Relaxed surfaces of NaCdBi (Pnma)

Miller indices refer to the conventional cell with roughly a = 8.1 Å, b = 4.8 Å, c = 8.8 Å. A slab's termination, or an adsorbate's site, needn't be the most stable one. Unless it was free, the lattice is the bulk crystal's, which may come from another functional.

A (100) slab (8 Bi, 8 Cd and 8 Na atoms), relaxed in r2SCAN:
24
Lattice="4.8259 0 0 0 8.8119 0 0 0 30.7723" pbc="T T F"
Na 1.206 1.756 7.664
Bi 3.619 3.351 8.985
Cd 1.206 4.983 9.071
Bi 1.206 7.872 9.309
Cd 3.619 0.574 10.246
Na 3.619 5.989 11.177
Na 1.206 2.72 11.595
Cd 1.206 8.187 12.361
Bi 3.619 0.904 13.292
Bi 1.206 5.387 13.516
Cd 3.619 3.759 14.183
Na 3.619 7.184 15.241
Na 1.206 1.627 15.532
Cd 1.206 5.053 16.59
Bi 3.619 3.425 17.257
Bi 1.206 7.908 17.48
Cd 3.619 0.625 18.411
Na 3.619 6.092 19.177
Na 1.206 2.823 19.595
Cd 1.206 8.238 20.527
Bi 3.619 0.94 21.463
Cd 3.619 3.829 21.701
Bi 1.206 5.461 21.787
Na 3.619 7.056 23.109

A (100) slab (8 Bi, 8 Cd and 8 Na atoms), relaxed in r2SCAN:
24
Lattice="4.8259 0 0 0 8.8119 0 0 0 31.3834" pbc="T T F"
Na 3.619 6.461 8.06
Bi 3.619 0.791 9.106
Bi 1.206 5.148 9.692
Cd 1.206 8.142 9.664
Cd 3.619 3.512 10.323
Na 3.619 7.197 11.649
Na 1.206 1.692 11.788
Cd 1.206 5.077 12.744
Bi 3.619 3.485 13.435
Bi 1.206 7.888 13.834
Cd 3.619 0.699 14.512
Na 3.619 5.99 15.567
Na 1.206 2.822 15.817
Cd 1.206 8.113 16.871
Bi 3.619 0.924 17.549
Bi 1.206 5.327 17.949
Cd 3.619 3.735 18.64
Na 3.619 7.12 19.595
Na 1.206 1.615 19.734
Cd 1.206 5.3 21.06
Cd 3.619 0.67 21.72
Bi 3.619 3.664 21.691
Bi 1.206 8.021 22.277
Na 1.206 2.351 23.324

A (201) slab (12 Bi, 12 Cd and 12 Na atoms), relaxed in r2SCAN:
36
Lattice="4.8259 0 0 0 19.4082 0 0 0 24.8582" pbc="T T F"
Bi 1.206 17.724 7.146
Cd 3.619 19.052 7.987
Na 1.206 2.665 8.086
Bi 1.206 5.879 8.332
Na 1.206 11.598 8.334
Cd 1.206 15.099 8.364
Bi 3.619 13.535 8.929
Na 3.619 8.068 9.257
Cd 3.619 4.739 9.615
Cd 1.206 19.206 10.003
Bi 3.619 1.7 10.115
Na 3.619 16.585 10.101
Bi 1.206 9.757 10.925
Cd 1.206 6.679 11.209
Cd 3.619 11.577 11.204
Na 1.206 13.984 11.61
Na 1.206 3.296 11.881
Bi 1.206 17.196 12.199
Bi 3.619 5.617 12.659
Na 3.619 0.109 12.977
Na 3.619 8.829 13.248
Cd 3.619 16.133 13.649
Cd 1.206 11.236 13.654
Bi 3.619 13.056 13.934
Bi 1.206 1.705 14.743
Na 1.206 6.228 14.757
Cd 3.619 3.607 14.855
Cd 1.206 18.074 15.243
Na 1.206 14.745 15.601
Bi 1.206 9.278 15.93
Cd 3.619 7.713 16.494
Na 3.619 11.214 16.524
Bi 3.619 16.934 16.526
Na 3.619 0.739 16.772
Cd 1.206 3.76 16.872
Bi 3.619 5.088 17.712

A (013) slab (20 Bi, 20 Cd and 20 Na atoms), relaxed in r2SCAN:
60
Lattice="8.1289 0 0 0 16.9486 0 0 0 25.8972" pbc="T T F"
Bi 2.29 0.257 7.51
Bi 1.775 8.731 7.51
Na 8.091 5.899 7.671
Na 4.102 14.373 7.671
Bi 5.778 3.559 7.859
Bi 6.415 12.034 7.859
Cd 2.919 3.039 8.248
Cd 1.145 11.514 8.248
Cd 5.092 0.758 8.269
Cd 7.101 9.232 8.269
Na 3.965 6.315 8.591
Na 0.099 14.789 8.591
Na 0.074 1.663 9.622
Na 3.99 10.138 9.622
Cd 1.174 7.722 10.227
Cd 2.89 16.197 10.227
Bi 1.63 4.699 10.318
Bi 2.434 13.174 10.318
Cd 6.668 4.674 10.425
Cd 5.526 13.148 10.425
Bi 6.192 7.683 10.586
Bi 6.002 16.158 10.586
Na 4.19 2.313 11.137
Na 8.003 10.787 11.137
Na 3.837 6.006 12.543
Na 0.227 14.481 12.543
Bi 1.883 0.494 12.723
Bi 2.181 8.969 12.723
Cd 7.007 0.762 12.937
Cd 5.186 9.237 12.937
Cd 1.122 3.36 12.96
Cd 2.943 11.834 12.96
Bi 6.245 3.628 13.174
Bi 5.948 12.102 13.174
Na 7.902 6.59 13.354
Na 4.292 15.065 13.354
Na 3.939 1.809 14.76
Na 0.126 10.284 14.76
Bi 2.127 4.913 15.312
Bi 1.937 13.388 15.312
Cd 2.603 7.923 15.473
Cd 1.461 16.397 15.473
Bi 5.695 7.897 15.579
Bi 6.499 16.372 15.579
Cd 5.238 4.874 15.67
Cd 6.955 13.349 15.67
Na 8.054 2.459 16.275
Na 4.139 10.933 16.275
Na 8.03 6.282 17.306
Na 4.163 14.756 17.306
Cd 5.21 1.083 17.649
Cd 3.037 3.364 17.628
Cd 6.983 9.557 17.649
Cd 1.028 11.839 17.628
Bi 2.351 0.563 18.038
Bi 1.714 9.037 18.038
Na 4.027 6.698 18.226
Na 0.038 15.172 18.226
Bi 5.839 3.866 18.387
Bi 6.354 12.34 18.387

A (112) slab (16 Bi, 16 Cd and 16 Na atoms), relaxed in r2SCAN:
48
Lattice="9.4535 0 0 -4.5263 12.105 0 0 0 25.4573" pbc="T T F"
Bi 5.312 9.208 7.192
Bi 6.2 0.091 7.438
Cd 7.96 2.291 7.846
Na -1.544 11.296 7.85
Na 0.732 4.948 8.176
Cd 4.614 6.688 8.393
Bi 1.273 1.839 8.621
Na 4.524 2.709 8.578
Cd -1.933 7.953 8.576
Na 2.158 9.104 8.613
Bi 7.031 5.007 8.781
Cd 4.392 11.478 8.853
Cd 1.158 12.038 10.297
Bi 2.601 6.276 10.443
Bi -0.663 9.608 10.633
Cd 2.006 3.358 11.046
Na 5.411 8.617 10.977
Na 7.994 2.317 11.06
Cd 5.325 5.017 11.278
Na -0.672 6.193 11.535
Na 1.958 0.063 11.56
Bi 3.674 11.133 11.829
Bi 4.662 2.192 11.98
Cd 1.884 8.757 12.009
Cd -1.483 9.038 13.448
Bi 0.265 3.498 13.477
Bi 6.181 6.662 13.628
Na 2.969 5.628 13.897
Na 1.072 11.603 13.922
Cd 9.056 0.673 14.179
Cd 2.921 2.333 14.411
Na 6.387 3.373 14.398
Na 4.443 9.178 14.48
Bi 1.064 8.187 14.825
Bi -2.2 11.52 15.014
Cd -0.757 5.757 15.16
Cd 5.462 6.318 16.605
Bi 7.35 0.683 16.676
Bi 3.654 3.851 16.836
Na -1.757 8.692 16.844
Na 0.403 2.981 16.879
Cd 2.333 9.843 16.881
Cd 5.241 11.107 17.065
Na 4.196 0.742 17.281
Cd 6.42 3.4 17.611
Na 1.945 6.499 17.607
Bi -1.273 5.599 18.02
Bi 4.542 8.587 18.265
